Relaxed point defects in Nb2Se9 (P-1)

Each is one defect in a periodic cell, named by the atoms that it adds and removes. Nearby atoms may have rearranged, and its site needn't be the most stable one. Unless it was free, the lattice is the bulk crystal's, which may come from another functional.

Nb in place of one Se atom (Nb13Se53, charge -3), relaxed in r2SCAN+rVV10:
66
Lattice="8.5892 -8.252 -0.0307 8.9368 1.5063 -8.2609 7.1097 7.0169 8.4491" pbc="T T T"
Se 9.449 0.025 -6.849
Se 7.408 1.121 -6.713
Se 16.433 -3.766 -6.282
Se 13.193 -1.459 -5.29
Nb 12.188 -3.883 -5.239
Se 17.976 -4.805 -4.828
Se 14.412 -4.79 -4.193
Se 19.249 -1.622 -4.055
Se 13.949 3.574 -3.967
Se 11.1 -1.808 -3.936
Se 7.574 -1.716 -3.537
Se 15.804 -1.612 -3.403
Nb 21.609 -2.351 -3.012
Se 12.433 -5.116 -2.889
Nb 13.374 -2.664 -2.922
Se 11.901 3.52 -2.821
Se 9.174 -2.9 -2.265
Se 17.04 -2.908 -1.793
Se 21.511 0.004 -1.622
Se 10.192 -7.795 -1.491
Se 13.212 -0.313 -1.463
Se 17.916 0.6 -1.452
Se 5.098 -0.457 -1.397
Se 9.674 0.41 -1.412
Se 15.894 1.777 -1.394
Se 7.625 1.46 -1.187
Nb 7.613 -1.216 -0.872
Se 3.588 -2.145 -0.771
Nb 15.794 -0.805 -0.77
Se 6.47 -3.563 -0.69
Se 14.868 -3.347 -0.726
Se 20.307 -1.819 -0.736
Se 14.331 5.226 -0.684
Se 12.071 -2.222 -0.577
Se 10.236 -4.45 0.636
Se 10.024 3.366 0.738
Se 4.424 2.313 0.813
Se 12.352 3.014 0.782
Se 18.1 3.674 0.836
Nb 9.117 -7.118 0.868
Se 20.504 2.8 0.864
Nb 16.946 1.221 0.951
Nb 8.806 0.816 1.068
Se 8.175 -1.57 1.632
Se 16.905 -1.377 1.564
Se 14.867 -0.257 1.647
Nb 10.729 -2.3 1.826
Se 3.087 0.628 1.767
Se 19.52 0.798 1.772
Se 11.28 0.164 1.897
Se 15.557 3.271 1.923
Se 7.027 2.307 2.127
Se 13.051 -3.007 2.742
Nb 11.531 -5.2 2.906
Nb 11.142 2.938 3.141
Se 12 5.45 3.152
Se 16.806 2.044 3.524
Se 8.813 1.684 3.654
Se 13.35 2.123 4.288
Se 10.047 5.05 4.325
Se 6.646 5.291 4.923
Se 11.396 1.762 5.512
Nb 12.277 4.227 5.556
Se 7.727 4.03 6.641
Se 15.295 0.536 6.96
Nb 6.514 6.18 7.547

Nb in place of one Se atom (Nb13Se53, charge -2, atomic moments summing to 0.9 μB), loosely relaxed in r2SCAN+rVV10:
66
Lattice="8.5892 -8.252 -0.0307 8.9368 1.5063 -8.2609 7.1097 7.0169 8.4491" pbc="T T T"
Se 9.559 0.046 -6.94
Se 16.372 -3.837 -6.239
Nb 12.195 -3.915 -5.263
Se 13.19 -1.454 -5.311
Se 17.988 -4.842 -4.848
Se 14.405 -4.808 -4.187
Se 11.201 -1.719 -4.126
Se 13.965 3.537 -4.054
Se 19.208 -1.676 -3.967
Se 7.7 -1.717 -3.428
Se 15.846 -1.645 -3.362
Nb 21.608 -2.419 -3.036
Se 12.414 -5.085 -2.884
Nb 13.379 -2.652 -2.931
Se 11.909 3.443 -2.905
Se 8.953 -3.037 -1.867
Se 17.024 -2.95 -1.747
Se 10.138 -7.559 -1.599
Se 21.494 -0.13 -1.557
Se 13.224 -0.291 -1.498
Se 9.69 0.469 -1.35
Se 17.903 0.651 -1.449
Se 15.87 1.772 -1.379
Se 5.074 -0.576 -1.319
Se 7.626 1.521 -1.16
Se 6.57 -3.522 -0.803
Nb 15.794 -0.809 -0.756
Se 14.761 -3.291 -0.687
Se 4.072 -2.63 -0.656
Nb 7.643 -1.074 -0.731
Se 14.345 5.237 -0.69
Se 12.071 -2.185 -0.626
Se 12.023 6.084 -0.493
Se 12.043 3.208 0.585
Se 10.152 -4.379 0.653
Nb 9.105 -7.082 0.82
Se 4.438 2.409 0.767
Se 18.077 3.645 0.845
Se 20.501 2.693 0.856
Se 9.717 3.452 0.861
Nb 16.928 1.216 0.969
Nb 8.804 0.845 1.118
Se 16.87 -1.381 1.591
Se 3.1 0.678 1.631
Se 14.844 -0.248 1.661
Se 14.594 8.077 1.685
Se 7.962 -1.481 1.783
Se 19.496 0.735 1.771
Nb 10.611 -2.247 1.909
Se 11.272 0.218 1.868
Se 15.585 3.303 1.928
Se 7.043 2.403 2.188
Se 12.951 -2.952 2.754
Nb 11.511 -5.2 2.875
Nb 11.097 2.999 3.092
Se 11.964 5.524 3.164
Se 16.816 2.089 3.565
Se 8.796 1.735 3.718
Se 13.414 2.187 4.028
Se 10.068 5.049 4.444
Se 6.645 5.262 4.873
Se 11.556 1.699 5.367
Nb 12.365 4.2 5.43
Se 7.923 4.087 6.492
Se 15.167 0.484 6.905
Nb 6.574 6.152 7.475

Nb in place of one Se atom (Nb13Se53, charge -4, atomic moments summing to 0.8 μB), loosely relaxed in r2SCAN+rVV10:
66
Lattice="8.5892 -8.252 -0.0307 8.9368 1.5063 -8.2609 7.1097 7.0169 8.4491" pbc="T T T"
Se 9.441 0.034 -6.877
Se 7.412 1.156 -6.75
Se 16.412 -3.767 -6.292
Nb 12.184 -3.884 -5.261
Se 13.201 -1.468 -5.319
Se 17.962 -4.81 -4.835
Se 14.397 -4.791 -4.197
Se 11.105 -1.8 -3.966
Se 19.203 -1.619 -4.048
Se 13.94 3.596 -3.968
Se 7.582 -1.744 -3.528
Se 15.83 -1.653 -3.389
Nb 21.579 -2.326 -3.04
Se 12.409 -5.101 -2.901
Nb 13.366 -2.653 -2.944
Se 11.888 3.539 -2.825
Se 9.217 -2.896 -2.275
Se 17.038 -2.95 -1.77
Se 21.524 0.042 -1.646
Se 10.217 -7.781 -1.495
Se 13.224 -0.303 -1.487
Se 17.935 0.558 -1.456
Se 9.721 0.414 -1.393
Se 15.912 1.749 -1.422
Se 5.151 -0.527 -1.338
Se 7.645 1.412 -1.166
Nb 7.724 -1.242 -0.792
Nb 15.795 -0.827 -0.776
Se 6.544 -3.636 -0.704
Se 14.77 -3.312 -0.705
Se 3.635 -2.208 -0.724
Se 20.314 -1.772 -0.741
Se 14.299 5.274 -0.696
Se 12.11 -2.228 -0.601
Se 10.215 -4.431 0.626
Se 4.426 2.325 0.818
Se 12.322 3.063 0.779
Se 9.983 3.379 0.787
Se 18.101 3.666 0.81
Nb 9.129 -7.097 0.858
Nb 16.951 1.212 0.933
Se 20.522 2.799 0.854
Nb 8.842 0.777 1.089
Se 16.893 -1.386 1.567
Se 14.865 -0.249 1.638
Se 8.034 -1.556 1.744
Nb 10.648 -2.269 1.816
Se 3.089 0.644 1.768
Se 19.515 0.794 1.772
Se 11.294 0.183 1.892
Se 15.552 3.267 1.886
Se 7.062 2.314 2.152
Se 12.984 -2.97 2.719
Nb 11.512 -5.184 2.905
Nb 11.139 2.929 3.161
Se 12.007 5.441 3.193
Se 16.798 2.052 3.499
Se 8.813 1.684 3.694
Se 13.355 2.089 4.281
Se 10.056 5.037 4.372
Se 6.627 5.308 4.891
Se 11.406 1.729 5.514
Nb 12.295 4.19 5.579
Se 7.709 4.049 6.612
Se 15.333 0.575 6.943
Nb 6.52 6.211 7.515

Se in place of one Nb atom (Nb11Se55, charge +1), loosely relaxed in r2SCAN+rVV10:
66
Lattice="8.5892 -8.252 -0.0307 8.9368 1.5063 -8.2609 7.1097 7.0169 8.4491" pbc="T T T"
Se 9.485 -0.02 -6.74
Se 16.657 -3.62 -6.559
Nb 12.233 -3.957 -5.286
Se 13.171 -1.484 -5.321
Se 19.949 -4.083 -5.112
Se 17.65 -4.902 -4.843
Se 14.445 -4.854 -4.179
Se 11.221 -1.814 -4.086
Se 7.718 -1.75 -3.451
Se 15.933 -1.666 -3.366
Nb 13.439 -2.708 -2.97
Se 12.506 -5.187 -2.94
Se 12.212 3.25 -2.793
Nb 13.252 5.744 -2.795
Se 8.992 -2.978 -1.865
Se 17.138 -2.924 -1.739
Se 9.691 0.628 -1.572
Se 10.194 -7.792 -1.54
Se 5.061 -0.519 -1.537
Se 13.242 -0.391 -1.509
Se 21.544 -0.245 -1.384
Se 17.88 0.659 -1.447
Se 7.611 1.656 -1.424
Se 15.822 1.724 -1.333
Nb 7.669 -0.936 -0.832
Se 6.601 -3.413 -0.748
Se 14.71 -3.308 -0.672
Se 4.106 -2.506 -0.666
Nb 15.821 -0.861 -0.745
Nb 15.553 7.517 -0.66
Se 12.248 -2.349 -0.627
Se 14.475 5.084 -0.539
Se 11.934 6.03 -0.525
Se 12.712 -5.846 0.528
Se 10.434 -4.841 0.702
Se 12.364 2.666 0.743
Nb 9.127 -7.212 0.812
Se 20.492 2.694 0.81
Se 9.791 3.603 0.839
Nb 8.765 1.118 0.884
Se 18.014 3.631 0.888
Nb 16.93 1.175 0.993
Se 8.824 -1.472 1.476
Se 16.921 -1.414 1.582
Se 6.749 -0.442 1.626
Se 11.369 0.698 1.591
Se 14.866 -0.339 1.696
Se 3.118 0.553 1.679
Se 19.522 0.731 1.721
Se 14.517 8.03 1.733
Se 7.45 3.179 1.896
Se 15.622 3.234 2.018
Nb 11.168 2.982 3.089
Se 12.088 5.466 3.095
Se 12.657 -2.51 3.304
Se 8.687 1.924 3.51
Se 16.878 1.996 3.608
Se 10.644 -3.235 4.225
Se 13.39 2.069 4.197
Se 10.148 5.111 4.324
Se 5.325 2.109 4.397
Se 6.77 5.187 5.022
Se 11.439 1.716 5.425
Nb 12.368 4.193 5.422
Se 7.931 3.898 6.687
Se 15.253 0.321 6.874

Se in place of one Nb atom (Nb11Se55, charge -1), loosely relaxed in r2SCAN+rVV10:
66
Lattice="8.5892 -8.252 -0.0307 8.9368 1.5063 -8.2609 7.1097 7.0169 8.4491" pbc="T T T"
Se 9.655 0.009 -6.763
Se 7.526 0.911 -6.545
Se 16.569 -3.732 -6.255
Nb 12.289 -3.906 -5.285
Se 13.077 -1.372 -5.256
Se 18.039 -4.825 -4.778
Se 14.592 -4.718 -4.333
Se 11.203 -1.879 -3.947
Se 14.309 3.429 -3.933
Se 19.513 -1.407 -3.802
Se 7.643 -1.684 -3.515
Se 15.936 -1.497 -3.443
Se 12.665 -5.181 -3.004
Nb 13.522 -2.683 -2.98
Nb 13.064 5.466 -2.86
Se 12.475 2.857 -2.612
Se 8.93 -3.091 -1.963
Se 17.332 -2.736 -1.975
Se 5.035 -0.493 -1.572
Se 9.727 0.551 -1.546
Se 17.942 0.817 -1.491
Se 7.671 1.626 -1.455
Se 13.298 -0.417 -1.432
Se 21.448 -0.519 -1.268
Se 15.846 1.796 -1.288
Nb 7.652 -0.975 -0.893
Se 6.588 -3.423 -0.831
Nb 15.943 -0.803 -0.802
Se 14.889 -3.279 -0.728
Se 4.067 -2.457 -0.672
Se 14.494 4.943 -0.576
Nb 15.479 7.436 -0.581
Se 12.522 -2.472 -0.518
Se 11.897 5.69 -0.508
Se 12.368 -5.611 0.101
Se 10.125 -4.695 0.213
Se 12.335 2.577 0.805
Se 20.543 2.846 0.788
Se 9.75 3.503 0.836
Nb 9.096 -7.159 0.853
Nb 8.743 1.031 0.886
Se 18.007 3.69 0.935
Nb 17.035 1.192 0.98
Se 8.761 -1.58 1.426
Se 17.134 -1.419 1.468
Se 6.7 -0.509 1.562
Se 15.051 -0.414 1.687
Se 11.331 0.614 1.659
Se 19.65 0.828 1.663
Se 3.154 1.038 1.732
Se 7.4 3.092 1.887
Se 15.671 3.182 2.066
Nb 11.098 2.939 3.105
Se 11.946 5.447 3.066
Se 11.186 -4.947 3.171
Se 12.623 -2.468 3.354
Se 8.636 1.843 3.508
Se 16.976 1.929 3.621
Se 13.356 2.094 4.18
Se 10.035 5.054 4.341
Se 6.568 5.117 5.042
Nb 12.318 4.222 5.397
Se 11.439 1.715 5.451
Se 7.882 3.9 6.632
Se 17.086 -0.748 6.866
Se 14.972 0.224 6.991

Se in place of one Nb atom (Nb11Se55, charge -3), loosely relaxed in r2SCAN+rVV10:
66
Lattice="8.5892 -8.252 -0.0307 8.9368 1.5063 -8.2609 7.1097 7.0169 8.4491" pbc="T T T"
Se 9.433 -0.488 -6.957
Se 10.256 2.097 -6.949
Se 16.472 -3.754 -5.933
Se 13.097 -1.421 -5.251
Nb 12.298 -3.931 -5.217
Se 18.069 -4.908 -4.674
Se 14.617 -4.673 -4.269
Se 11.167 -1.846 -4.003
Se 19.354 -1.72 -3.962
Se 7.733 -1.742 -3.463
Se 15.807 -1.413 -3.458
Se 12.52 -5.106 -2.873
Nb 13.451 -2.647 -2.92
Se 12.165 3.185 -2.848
Nb 12.988 5.677 -2.731
Se 17.216 -2.666 -2
Se 8.975 -2.989 -1.855
Se 5.083 -0.4 -1.573
Se 9.756 0.599 -1.554
Se 13.242 -0.314 -1.49
Se 18 0.727 -1.486
Se 7.696 1.678 -1.451
Se 21.375 -0.323 -1.348
Se 15.991 1.951 -1.317
Nb 7.672 -0.916 -0.86
Se 14.921 -3.186 -0.754
Nb 15.881 -0.688 -0.842
Nb 15.32 7.152 -0.775
Se 6.524 -3.347 -0.733
Se 4.085 -2.365 -0.663
Se 20.017 -2.077 -0.601
Se 14.35 4.78 -0.606
Se 12.48 -2.406 -0.43
Se 12.595 -5.13 0.589
Se 10.291 -4.931 0.699
Se 9.941 3.555 0.749
Se 12.339 2.685 0.768
Se 18.28 3.667 0.827
Nb 8.786 1.107 0.879
Se 20.584 2.768 0.858
Nb 17.065 1.233 0.964
Se 8.811 -1.503 1.448
Se 17.117 -1.388 1.39
Se 6.739 -0.445 1.589
Se 14.502 7.661 1.646
Se 15.051 -0.362 1.667
Se 11.367 0.681 1.666
Se 19.65 0.768 1.775
Se 7.406 3.14 1.871
Se 3.451 0.427 2.077
Se 15.595 3.131 2.053
Nb 11.567 -5.289 3.065
Nb 11.139 3.024 3.114
Se 12.118 5.454 3.061
Se 12.414 -2.765 3.169
Se 8.668 1.91 3.465
Se 16.959 1.96 3.603
Se 5.202 2.13 4.233
Se 13.371 2.139 4.18
Se 10.06 5.104 4.442
Se 6.506 5.208 4.853
Nb 12.348 4.273 5.417
Se 11.425 1.791 5.458
Se 8.105 4.03 6.141
Se 14.947 0.059 6.877
Se 17.025 -0.914 7.044

Se in place of one Nb atom (Nb11Se55, charge -5, atomic moments summing to 1.3 μB), loosely relaxed in r2SCAN+rVV10:
66
Lattice="8.5892 -8.252 -0.0307 8.9368 1.5063 -8.2609 7.1097 7.0169 8.4491" pbc="T T T"
Se 9.789 -0.15 -6.984
Se 7.732 0.866 -6.592
Se 16.639 -3.915 -6.361
Se 13.232 -1.498 -5.349
Nb 12.294 -3.963 -5.248
Se 18.274 -4.798 -4.913
Se 14.52 -4.779 -4.122
Se 11.266 -1.77 -4.129
Se 14.031 3.479 -3.828
Se 7.626 -1.755 -3.505
Se 15.858 -1.514 -3.463
Se 19.155 -1.394 -3.361
Nb 13.46 -2.618 -2.914
Se 12.549 -5.076 -2.801
Nb 12.941 5.67 -2.771
Se 12.036 3.182 -2.67
Se 8.922 -3.047 -1.975
Se 17.29 -2.731 -1.986
Se 5.004 -0.534 -1.608
Se 13.341 -0.248 -1.534
Se 9.772 0.326 -1.489
Se 7.746 1.564 -1.474
Se 17.947 0.79 -1.376
Se 21.517 -0.349 -1.194
Se 15.884 1.871 -1.231
Nb 7.603 -1.029 -0.881
Se 6.476 -3.468 -0.793
Se 14.991 -3.302 -0.761
Se 11.991 -2.004 -0.754
Nb 15.904 -0.779 -0.785
Se 4.047 -2.509 -0.682
Nb 15.528 7.385 -0.699
Se 14.455 4.947 -0.575
Se 11.752 6.003 -0.389
Se 10.479 -4.867 0.027
Nb 9.284 -7.247 0.741
Se 12.289 2.578 0.779
Se 9.782 3.451 0.798
Se 12.61 -5.521 0.936
Nb 8.744 0.968 0.88
Se 18.138 3.678 0.908
Se 20.787 2.511 0.987
Nb 17.004 1.242 1.062
Se 8.747 -1.651 1.418
Se 3.26 0.541 1.421
Se 17.048 -1.405 1.512
Se 6.689 -0.549 1.577
Se 14.983 -0.351 1.662
Se 11.327 0.599 1.691
Se 19.576 0.683 1.844
Se 7.359 3.034 1.832
Se 15.444 3.074 2.276
Se 11.248 -4.185 3.112
Nb 11.066 2.904 3.121
Se 11.98 5.358 3.052
Se 12.855 -2.311 3.407
Se 8.576 1.797 3.477
Se 16.959 1.952 3.71
Se 13.364 2.075 4.095
Se 9.953 4.952 4.478
Se 6.466 5.083 4.865
Nb 12.285 4.16 5.383
Se 11.361 1.697 5.464
Se 8.039 3.97 6.392
Se 17.106 -0.809 6.653
Se 15.055 0.241 6.966

Se in place of one Nb atom (Nb11Se55, charge -7), loosely relaxed in r2SCAN+rVV10:
66
Lattice="8.5892 -8.252 -0.0307 8.9368 1.5063 -8.2609 7.1097 7.0169 8.4491" pbc="T T T"
Se 9.674 -0.3 -6.985
Se 7.658 0.849 -6.599
Se 16.668 -4.012 -6.276
Se 13.248 -1.473 -5.402
Nb 12.344 -3.94 -5.338
Se 18.357 -4.822 -4.835
Se 14.582 -4.741 -4.162
Se 11.297 -1.773 -4.182
Se 14.037 3.522 -3.947
Se 15.857 -1.419 -3.501
Se 7.684 -1.839 -3.418
Se 19.216 -1.206 -3.398
Se 12.579 -5.043 -2.851
Nb 13.495 -2.588 -2.949
Nb 12.9 5.649 -2.766
Se 12.124 3.111 -2.684
Se 17.484 -2.477 -2.023
Se 8.909 -3.13 -1.833
Se 5.036 -0.521 -1.586
Se 13.339 -0.182 -1.595
Se 7.803 1.525 -1.478
Se 9.858 0.186 -1.439
Se 17.893 0.92 -1.441
Se 21.411 -0.443 -1.152
Se 15.819 1.964 -1.215
Se 11.914 -1.883 -0.829
Nb 7.618 -1.048 -0.826
Nb 15.891 -0.714 -0.825
Se 6.4 -3.461 -0.713
Se 14.894 -3.211 -0.727
Se 3.994 -2.506 -0.677
Nb 15.449 7.304 -0.694
Se 14.423 4.888 -0.602
Se 20.091 -2.308 -0.477
Se 10.598 -5.054 -0.059
Nb 9.264 -7.349 0.768
Se 12.352 2.566 0.777
Se 9.856 3.443 0.773
Nb 8.787 0.966 0.881
Se 20.968 2.422 0.941
Se 18.078 3.76 0.899
Nb 16.996 1.314 1.034
Se 12.533 -5.644 1.257
Se 17.104 -1.338 1.426
Se 8.724 -1.634 1.503
Se 3.184 0.363 1.479
Se 6.686 -0.495 1.606
Se 15.011 -0.356 1.663
Se 11.368 0.604 1.732
Se 19.592 0.72 1.781
Se 7.423 3.086 1.751
Se 15.396 3.064 2.367
Se 12.171 5.33 3.039
Se 11.105 -4.326 3.143
Nb 11.123 2.938 3.12
Se 12.702 -2.299 3.422
Se 8.614 1.861 3.449
Se 17.017 1.958 3.697
Se 13.407 2.076 4.099
Se 9.969 5.002 4.482
Se 6.409 5.139 4.873
Nb 12.291 4.165 5.399
Se 11.285 1.752 5.478
Se 8.09 4.018 6.219
Se 17.007 -0.873 6.677
Se 14.967 0.195 7.045

Se in place of one Nb atom (Nb11Se55, charge -4, atomic moments summing to 0.7 μB), loosely relaxed in r2SCAN+rVV10:
66
Lattice="8.5892 -8.252 -0.0307 8.9368 1.5063 -8.2609 7.1097 7.0169 8.4491" pbc="T T T"
Nb 18.031 -5.766 -7.396
Se 9.787 -0.157 -6.972
Se 7.666 0.697 -6.561
Se 16.175 -4.127 -6.393
Nb 12.334 -3.845 -5.319
Se 13.239 -1.356 -5.302
Se 19.938 -3.611 -4.938
Se 9.584 3.094 -4.61
Se 14.512 -4.771 -4.162
Se 11.268 -1.723 -4.116
Se 14.149 3.324 -3.805
Se 7.666 -1.645 -3.512
Se 15.954 -1.537 -3.392
Se 12.434 -5.009 -2.915
Nb 13.477 -2.602 -2.935
Nb 13.007 5.464 -2.729
Se 12.432 2.882 -2.341
Se 8.923 -3.04 -1.971
Se 17.132 -2.845 -1.728
Se 5.032 -0.406 -1.604
Se 9.787 0.467 -1.472
Se 7.782 1.635 -1.454
Se 13.333 -0.28 -1.448
Se 18.042 0.654 -1.431
Se 21.426 -0.44 -1.283
Se 16.012 1.862 -1.295
Nb 7.636 -0.96 -0.889
Se 6.504 -3.369 -0.846
Se 14.913 -3.276 -0.699
Se 4.047 -2.389 -0.69
Se 12.145 -2.166 -0.683
Se 20.026 -2.22 -0.66
Nb 15.927 -0.745 -0.731
Nb 15.494 7.302 -0.676
Se 14.437 4.894 -0.534
Se 12.375 -5.528 0.213
Se 10.127 -4.705 0.222
Se 9.814 3.471 0.816
Se 18.261 3.731 0.766
Nb 8.757 1.008 0.915
Se 12.29 2.635 0.853
Nb 17.125 1.291 1.005
Se 20.913 2.76 0.955
Se 8.736 -1.634 1.417
Se 17.186 -1.344 1.509
Se 6.691 -0.512 1.573
Se 3.176 0.905 1.591
Se 11.337 0.633 1.743
Se 15.118 -0.312 1.756
Se 19.745 0.807 1.776
Se 7.338 3.03 1.88
Se 15.512 3.13 2.129
Se 12.022 5.42 2.995
Nb 11.066 2.987 3.153
Se 12.679 -2.66 3.268
Se 8.593 1.835 3.51
Se 17.008 2.066 3.615
Se 13.364 2.165 4.13
Se 10.623 -2.875 4.349
Se 9.961 5.072 4.459
Se 6.483 5.089 4.955
Nb 12.302 4.295 5.366
Se 11.407 1.821 5.513
Se 8.136 4.029 6.272
Se 17.053 -0.736 6.815
Se 14.918 0.145 7.039
